Relaxed structures from a DFT study of gaseous Cu(acac)(PH3); name: (acetylacetonato)(phosphine)copper

They can include metastable forms and fragments. An ion may have rearranged or come apart. Learned potentials proposed many of the starting structures.

The neutral form of Cu(acac)(PH3) (5 C, 1 Cu, 10 H, 2 O and 1 P atoms, singlet), relaxed in ωB97X-D3(BJ):
19
pbc="F F F"
Cu 1.082 1.302 0.403
C -0.989 -0.551 -2.803
C -0.48 -0.259 -1.405
O 0.3 0.737 -1.314
C -0.9 -1.094 -0.347
C -0.529 -0.974 1.009
C -1.088 -1.972 2.004
O 0.244 -0.098 1.504
H -0.127 -0.726 -3.466
H -1.516 0.337 -3.183
H -1.66 -1.419 -2.84
H -1.576 -1.91 -0.602
H -1.643 -1.426 2.782
H -1.749 -2.715 1.538
H -0.252 -2.487 2.501
P 2.408 2.917 0.918
H 3.487 2.685 1.797
H 3.125 3.617 -0.075
H 1.865 4.038 1.58

The cation of Cu(acac)(PH3) (5 C, 1 Cu, 10 H, 2 O and 1 P atoms, charge +1, doublet), relaxed in ωB97X-D3(BJ):
19
pbc="F F F"
Cu 1.043 1.037 0.921
C -0.823 -0.13 -2.584
C -0.419 -0.13 -1.137
O 0.391 0.82 -0.814
C -0.91 -1.107 -0.259
C -0.588 -1.186 1.102
C -1.158 -2.263 1.974
O 0.203 -0.363 1.702
H 0.08 -0.208 -3.209
H -1.306 0.831 -2.821
H -1.507 -0.954 -2.819
H -1.588 -1.856 -0.664
H -1.711 -1.797 2.805
H -1.823 -2.933 1.417
H -0.332 -2.842 2.415
P 2.359 2.897 0.593
H 3.145 3.405 1.64
H 3.299 2.745 -0.44
H 1.645 4.033 0.177
